Relaxed surfaces of TiTaN (P4/nmm)

Miller indices refer to the conventional cell with roughly a = 3.1 Å, c = 8.5 Å. A slab's termination, or an adsorbate's site, needn't be the most stable one. Unless it was free, the lattice is the bulk crystal's, which may come from another functional.

A (001) slab (4 N, 4 Ta and 4 Ti atoms), relaxed in r2SCAN:
12
Lattice="2.9543 0 0 0 2.9543 0 0 0 30.3236" pbc="T T F"
N 2.216 2.216 7.389
Ti 0.739 0.739 7.538
Ta 2.216 2.216 9.622
Ta 0.739 0.739 11.944
N 0.739 0.739 14.072
Ti 2.216 2.216 14.159
Ti 0.739 0.739 16.164
N 2.216 2.216 16.252
Ta 2.216 2.216 18.379
Ta 0.739 0.739 20.702
Ti 2.216 2.216 22.786
N 0.739 0.739 22.935
